Relaxed surfaces of Sc3Ru4Zn5 (P-3m1)

Miller indices refer to the conventional cell with roughly a = 4.4 Å, c = 10.7 Å. A slab's termination, or an adsorbate's site, needn't be the most stable one. Unless it was free, the lattice is the bulk crystal's, which may come from another functional.

A (0001) slab (8 Ru, 6 Sc and 10 Zn atoms), relaxed in r2SCAN with the first 10 atoms held:
24
Lattice="4.4091 0 0 0 7.6369 0 0 0 25.7126" pbc="T T F"
Sc 0 2.546 11.19
Sc 2.205 6.364 11.19
Ru 2.205 1.273 11.777
Ru 0 5.091 11.777
Zn 0 0 12.856
Zn 2.205 3.818 12.856
Ru 0 2.546 13.936
Ru 2.205 6.364 13.936
Sc 2.205 1.273 14.523
Sc 0 5.091 14.523
Sc 0 7.547 7.781
Zn 2.205 5.941 8.32
Zn 0 2.676 8.38
Ru 2.205 1.025 9.143
Ru 0 5.182 9.339
Zn 2.205 3.641 9.446
Zn 0 0.031 10.353
Zn 2.205 3.787 15.36
Zn 0 0.177 16.267
Ru 2.205 6.273 16.374
Ru 0 2.793 16.57
Zn 2.205 1.142 17.332
Zn 0 5.515 17.392
Sc 2.205 3.908 17.932

A (0001) slab (4 Ru, 3 Sc and 5 Zn atoms), relaxed in r2SCAN with the first 4 atoms held:
12
Lattice="4.4091 0 0 -2.2046 3.8184 0 0 0 24.6938" pbc="T T F"
Zn 0 2.546 11.121
Ru 2.205 1.273 11.944
Zn 0 0 12.892
Sc 0 2.546 13.911
Zn 0 0 7.543
Zn 2.205 1.273 8.525
Ru 0 2.546 8.628
Sc 0 0 10.17
Ru 2.205 1.273 14.586
Zn 0 0 15.693
Ru 0 2.546 16.374
Sc 2.205 1.273 17.279

A (11-20) slab (20 Ru, 15 Sc and 25 Zn atoms), relaxed in r2SCAN:
60
Lattice="7.6369 0 0 0 10.8126 0 0 0 23.7183" pbc="T T F"
Sc 2.671 3.86 7.234
Sc 4.966 6.952 7.234
Zn 2.766 0.848 7.329
Zn 4.871 9.964 7.329
Zn 7.488 2.826 7.451
Zn 0 5.406 7.519
Zn 0.149 7.986 7.451
Sc 0 0 7.616
Ru 5.149 1.721 7.674
Ru 5.154 4.26 7.672
Ru 2.483 6.553 7.672
Ru 2.487 9.092 7.674
Ru 1.287 1.698 9.463
Ru 1.329 4.262 9.544
Ru 6.308 6.551 9.544
Ru 6.35 9.114 9.463
Zn 3.755 2.77 9.598
Zn 3.818 5.406 9.636
Zn 3.882 8.042 9.598
Sc 3.818 0 9.724
Zn 6.348 0.998 9.787
Sc 6.363 3.751 9.756
Sc 1.274 7.061 9.756
Zn 1.289 9.814 9.787
Sc 0 0 11.859
Zn 2.477 0.973 11.859
Ru 5.001 1.817 11.859
Zn 0.052 2.642 11.859
Sc 2.505 3.746 11.859
Ru 5.032 4.378 11.859
Zn 0 5.406 11.859
Ru 2.605 6.435 11.859
Sc 5.132 7.067 11.859
Zn 7.585 8.171 11.859
Ru 2.635 8.996 11.859
Zn 5.16 9.84 11.859
Zn 6.348 0.998 13.931
Zn 1.289 9.814 13.931
Sc 3.818 0 13.994
Sc 6.363 3.751 13.962
Sc 1.274 7.061 13.962
Zn 3.755 2.77 14.12
Zn 3.818 5.406 14.083
Zn 3.882 8.042 14.12
Ru 1.329 4.262 14.175
Ru 6.308 6.551 14.175
Ru 1.287 1.698 14.255
Ru 6.35 9.114 14.255
Ru 5.149 1.721 16.045
Ru 5.154 4.26 16.047
Ru 2.483 6.553 16.047
Ru 2.487 9.092 16.045
Sc 0 0 16.102
Zn 0 5.406 16.199
Zn 7.488 2.826 16.267
Zn 0.149 7.986 16.267
Zn 2.766 0.848 16.389
Zn 4.871 9.964 16.389
Sc 2.671 3.86 16.484
Sc 4.966 6.952 16.484

A (10-10) slab (24 Ru, 18 Sc and 30 Zn atoms, net moment 2.2 μB), relaxed in r2SCAN with the first 24 atoms held:
72
Lattice="8.8183 0 0 0 10.8126 0 0 0 25.0825" pbc="T T F"
Sc 2.205 0 11.268
Sc 6.614 0 11.268
Zn 2.205 2.721 11.268
Zn 6.614 2.721 11.268
Zn 2.205 5.406 11.268
Zn 6.614 5.406 11.268
Zn 2.205 8.092 11.268
Zn 6.614 8.092 11.268
Zn 0 0.95 12.541
Zn 4.409 0.95 12.541
Sc 0 3.74 12.541
Sc 4.409 3.74 12.541
Ru 0 6.486 12.541
Ru 4.409 6.486 12.541
Ru 0 9.04 12.541
Ru 4.409 9.04 12.541
Ru 2.205 1.773 13.814
Ru 6.614 1.773 13.814
Ru 2.205 4.327 13.814
Ru 6.614 4.327 13.814
Sc 2.205 7.073 13.814
Sc 6.614 7.073 13.814
Zn 2.205 9.863 13.814
Zn 6.614 9.863 13.814
Zn 0.006 7.805 7.534
Zn 4.403 7.805 7.534
Zn 0.004 5.283 7.627
Zn 4.405 5.283 7.627
Sc 4.436 10.513 7.579
Sc 8.791 10.513 7.579
Zn 4.422 2.487 7.662
Zn 8.806 2.487 7.662
Sc 2.205 3.761 8.622
Sc 6.614 3.793 8.628
Ru 2.205 9.019 8.645
Ru 6.614 9.024 8.644
Zn 2.205 0.93 8.683
Zn 6.614 0.969 8.704
Ru 2.205 6.453 8.691
Ru 6.614 6.464 8.685
Ru 0.005 4.248 10.015
Ru 4.404 4.248 10.015
Sc 0 6.98 10.037
Sc 4.409 6.98 10.037
Ru 0.017 1.653 10.093
Ru 4.392 1.653 10.093
Zn 0.002 9.753 10.073
Zn 4.407 9.753 10.073
Zn 0.053 5.436 14.911
Zn 4.356 5.436 14.911
Zn 0.038 8.415 15.028
Zn 4.371 8.415 15.028
Sc 0.156 0.485 15.171
Sc 4.253 0.485 15.171
Zn 5.192 3.04 15.537
Zn 8.035 3.04 15.537
Sc 2.205 2.846 16.175
Ru 6.614 5.249 16.34
Ru 6.614 8.802 16.321
Ru 2.205 8.244 16.405
Ru 2.205 5.788 16.517
Zn 6.614 0.677 16.779
Ru 0.263 4.553 17.29
Ru 4.146 4.553 17.29
Zn 2.205 0.104 17.414
Sc 4.891 7.007 17.441
Sc 8.336 7.007 17.441
Ru 0.116 1.734 17.486
Ru 4.293 1.734 17.486
Zn 4.593 9.896 17.513
Zn 8.635 9.896 17.513
Sc 6.614 3.238 18.103

A (01-14) slab (20 Ru, 15 Sc and 25 Zn atoms, net moment 1.9 μB), relaxed in r2SCAN with the first 12 atoms held:
60
Lattice="4.4091 0 0 0 18.7136 0 0 0 24.0159" pbc="T T F"
Sc 0 6.316 11.897
Ru 2.205 11.019 11.863
Sc 0 0 12.008
Zn 2.205 1.588 11.968
Ru 0 3.102 12.032
Zn 2.205 4.689 11.993
Zn 0 9.357 12.008
Zn 2.205 14.025 12.022
Ru 0 15.612 11.984
Zn 2.205 17.126 12.048
Sc 0 12.397 12.119
Ru 2.205 7.694 12.153
Sc 0 18.699 7.327
Zn 2.205 14.344 7.412
Zn 0 3.018 7.501
Zn 2.205 10.663 7.472
Zn 2.205 16.986 7.453
Sc 0 5.969 7.584
Zn 2.205 7.931 7.554
Sc 0 12.47 7.69
Ru 2.205 1.489 7.83
Ru 2.205 4.45 7.759
Ru 0 9.396 7.827
Ru 0 15.671 7.794
Ru 2.205 12.571 9.546
Ru 0 7.782 9.631
Zn 0 1.467 9.708
Sc 2.205 3.143 9.806
Zn 2.205 6.205 9.765
Sc 2.205 15.611 9.809
Zn 0 17.244 9.784
Ru 2.205 18.653 9.766
Sc 2.205 9.274 9.93
Zn 0 10.959 9.903
Zn 0 14.046 9.885
Ru 0 4.611 9.952
Zn 0 4.668 14.131
Zn 0 7.754 14.113
Sc 2.205 9.44 14.086
Ru 0 14.103 14.064
Ru 2.205 0.06 14.249
Zn 0 1.469 14.232
Sc 2.205 3.102 14.207
Sc 2.205 15.571 14.21
Zn 2.205 12.509 14.25
Zn 0 17.246 14.307
Ru 0 10.932 14.385
Ru 2.205 6.142 14.47
Ru 0 3.043 16.222
Ru 0 9.318 16.189
Ru 2.205 17.225 16.186
Sc 0 6.244 16.326
Ru 2.205 14.264 16.257
Sc 0 12.744 16.431
Zn 2.205 8.051 16.544
Zn 2.205 10.783 16.462
Zn 0 15.696 16.515
Zn 2.205 1.728 16.563
Zn 2.205 4.369 16.604
Sc 0 0.015 16.689

A (10-11) slab (24 Ru, 18 Sc and 30 Zn atoms), relaxed in r2SCAN:
72
Lattice="4.4091 0 0 0 22.9341 0 0 0 25.7015" pbc="T T F"
Zn 2.205 9.796 7.593
Zn 0 21.353 7.562
Zn 0 4.866 7.715
Sc 2.205 2.751 8.067
Sc 0 14.542 8.063
Zn 0 7.474 8.279
Zn 2.205 19.041 8.28
Ru 2.205 12.013 8.838
Ru 0 0.594 8.863
Ru 2.205 5.623 8.906
Ru 0 17.11 9.037
Sc 0 10.285 9.191
Sc 2.205 21.809 9.164
Ru 0 3.04 9.509
Ru 2.205 8.115 9.525
Ru 2.205 14.464 9.494
Ru 0 19.676 9.467
Zn 0 12.767 10.185
Sc 2.205 17.126 10.224
Zn 2.205 1.276 10.349
Sc 0 5.718 10.371
Zn 2.205 10.54 10.835
Zn 0 22.027 10.848
Zn 2.205 3.812 11.008
Zn 0 15.274 10.977
Zn 2.205 19.929 11.138
Zn 0 8.459 11.181
Zn 0 17.95 11.64
Zn 2.205 6.447 11.771
Sc 2.205 13.198 11.759
Sc 0 1.712 11.855
Ru 0 10.928 12.402
Ru 2.205 22.382 12.451
Ru 0 4.44 12.611
Ru 2.205 15.92 12.576
Sc 2.205 8.924 12.851
Sc 0 20.391 12.851
Ru 2.205 1.928 13.126
Ru 0 13.408 13.09
Ru 0 6.92 13.3
Ru 2.205 18.4 13.251
Sc 0 16.136 13.846
Sc 2.205 4.65 13.943
Zn 2.205 11.401 13.93
Zn 0 22.832 14.061
Zn 0 9.389 14.521
Zn 2.205 20.853 14.563
Zn 0 2.574 14.725
Zn 2.205 14.036 14.693
Zn 2.205 7.308 14.866
Zn 0 18.755 14.854
Sc 0 12.13 15.33
Zn 2.205 16.572 15.353
Sc 2.205 0.722 15.478
Zn 0 5.081 15.517
Ru 2.205 3.384 16.207
Ru 2.205 9.733 16.177
Ru 0 14.808 16.192
Ru 0 21.106 16.235
Sc 0 7.563 16.511
Sc 2.205 18.973 16.537
Ru 0 0.738 16.664
Ru 2.205 12.225 16.796
Ru 0 17.255 16.838
Ru 2.205 5.835 16.863
Zn 0 10.374 17.422
Zn 2.205 21.741 17.421
Sc 0 3.306 17.638
Sc 2.205 15.097 17.635
Zn 0 12.982 17.986
Zn 2.205 8.052 18.109
Zn 0 19.429 18.14

A (11-21) slab (20 Ru, 15 Sc and 25 Zn atoms, net moment 2.2 μB), relaxed in r2SCAN with the first 24 atoms held:
60
Lattice="7.6369 0 0 3.8184 11.0351 0 0 0 25.5109" pbc="T T F"
Zn 3.818 4.857 10.69
Ru 6.364 5.914 10.906
Sc 8.91 6.49 11.023
Zn 3.818 7.488 11.227
Ru 6.364 8.417 11.416
Zn 8.91 9.224 11.581
Sc 3.818 10.154 11.77
Zn 2.546 0.05 11.96
Ru 5.091 0.856 12.124
Zn 7.637 1.785 12.314
Sc 2.546 2.783 12.517
Ru 5.091 3.359 12.635
Zn 7.637 4.416 12.85
Ru 2.546 5.474 13.066
Sc 5.091 6.049 13.183
Zn 7.637 7.048 13.387
Ru 10.182 7.977 13.576
Zn 5.091 8.783 13.741
Sc 7.637 9.714 13.93
Zn 10.182 10.644 14.12
Ru 1.273 0.416 14.285
Zn 3.818 1.345 14.474
Sc 6.364 2.343 14.678
Ru 1.273 2.919 14.795
Sc 10.187 10.562 7.475
Zn 2.502 0.985 7.698
Ru 4.983 1.611 8.014
Zn 7.473 2.438 8.021
Sc 2.643 3.854 8.048
Ru 5.136 4.161 8.488
Zn 7.621 5.236 8.602
Sc 5.013 6.857 8.718
Ru 2.494 6.368 8.897
Zn 7.791 7.896 8.968
Ru 10.193 8.865 9.343
Zn 5.015 9.762 9.293
Sc 7.754 10.648 9.595
Zn 6.453 0.543 9.906
Ru 1.309 1.284 9.917
Zn 3.778 2.307 10.162
Sc 6.37 3.223 10.403
Ru 1.331 3.779 10.405
Zn 3.805 3.883 15.008
Ru 6.318 4.978 15.329
Sc 8.93 5.895 15.338
Zn 3.963 6.34 15.602
Ru 6.353 7.506 15.688
Sc 3.197 8.882 16.062
Zn 6.041 10 16.273
Ru 8.663 10.839 16.251
Zn 7.385 0.653 16.583
Ru 5.084 2.25 16.754
Sc 2.527 1.836 16.94
Zn 7.561 3.406 17.105
Ru 2.336 4.505 17.126
Zn 8.247 8.467 17.088
Sc 4.865 4.694 17.691
Zn 7.608 6.01 17.657
Ru 2.606 6.882 17.726
Zn 5.041 7.64 17.808

A (01-13) slab (32 Ru, 24 Sc and 40 Zn atoms, net moment 4.3 μB), relaxed in r2SCAN with the first 34 atoms held:
96
Lattice="8.8183 0 0 -2.2046 15.7523 0 0 0 25.3841" pbc="T T F"
Sc 2.205 9.046 10.846
Sc 6.614 9.046 10.846
Ru 0 10.375 11.293
Ru 4.409 10.375 11.293
Zn 2.205 12.041 11.382
Zn 6.614 12.041 11.382
Ru 0 13.708 11.47
Ru 4.409 13.708 11.47
Sc 2.205 15.037 11.917
Sc 6.614 15.037 11.917
Zn 2.205 0.909 12.05
Zn 6.614 0.909 12.05
Ru 0 2.485 12.234
Ru 4.409 2.485 12.234
Zn 2.205 3.976 12.509
Zn 6.614 3.976 12.509
Sc 0 5.554 12.692
Sc 4.409 5.554 12.692
Zn 2.205 7.131 12.875
Zn 6.614 7.131 12.875
Ru 0 8.622 13.15
Ru 4.409 8.622 13.15
Zn 2.205 10.198 13.334
Zn 6.614 10.198 13.334
Sc 0 11.823 13.467
Sc 4.409 11.823 13.467
Ru 2.205 13.152 13.914
Ru 6.614 13.152 13.914
Zn 0 14.818 14.003
Zn 4.409 14.818 14.003
Ru 0 0.732 14.091
Ru 4.409 0.732 14.091
Sc 2.205 2.061 14.538
Sc 6.614 2.061 14.538
Zn 6.496 1.791 7.532
Zn 2.261 1.754 7.589
Sc 8.786 0.075 7.827
Ru -0.044 2.884 8.02
Sc 4.359 6.211 8
Ru 4.389 3.241 8.097
Zn 2.082 4.412 8.1
Zn 6.677 4.482 8.127
Sc 0.007 6.277 8.089
Zn -0.03 9.237 8.644
Zn 4.428 9.225 8.646
Ru 2.193 7.634 8.745
Zn 4.407 0.673 8.779
Ru 6.611 7.595 8.751
Ru 2.203 10.658 9.057
Ru 6.607 10.725 9.073
Sc 0.043 12.169 9.155
Sc 4.364 12.166 9.151
Zn 2.205 13.98 9.402
Zn 6.612 13.71 9.518
Ru -0.135 15.469 9.571
Ru 4.54 15.476 9.581
Zn 0.029 1.407 10.054
Sc 2.641 2.609 10.108
Sc 6.233 2.591 10.085
Zn 0.009 4.203 10.218
Zn 4.438 4.582 10.256
Ru 2.151 5.823 10.468
Ru 6.693 5.835 10.492
Zn 4.411 7.336 10.597
Zn 0.01 7.405 10.67
Zn 4.399 3.702 14.714
Zn -0.002 3.771 14.787
Ru 2.258 5.284 14.916
Ru 6.534 5.272 14.892
Zn -0.029 6.526 15.128
Zn 4.4 6.904 15.166
Sc 1.768 8.498 15.276
Sc 6.995 8.516 15.299
Zn 4.38 9.701 15.33
Ru 2.339 11.391 15.813
Ru 6.483 11.383 15.803
Zn 4.411 13.149 15.866
Zn 0 12.88 15.982
Sc 2.162 14.691 16.229
Sc 6.659 14.693 16.233
Ru 2.206 0.449 16.328
Ru 6.621 0.382 16.311
Ru 2.216 3.474 16.639
Ru 6.617 3.512 16.633
Zn 0.002 10.435 16.605
Zn -0.019 1.882 16.739
Zn 4.439 1.87 16.74
Sc 4.402 4.831 17.295
Zn 6.55 6.625 17.257
Zn 2.327 6.695 17.284
Ru 0.02 7.866 17.287
Sc 0.05 4.896 17.384
Ru 4.453 8.223 17.364
Sc 4.441 11.032 17.557
Zn 2.148 9.353 17.795
Zn 6.732 9.316 17.852
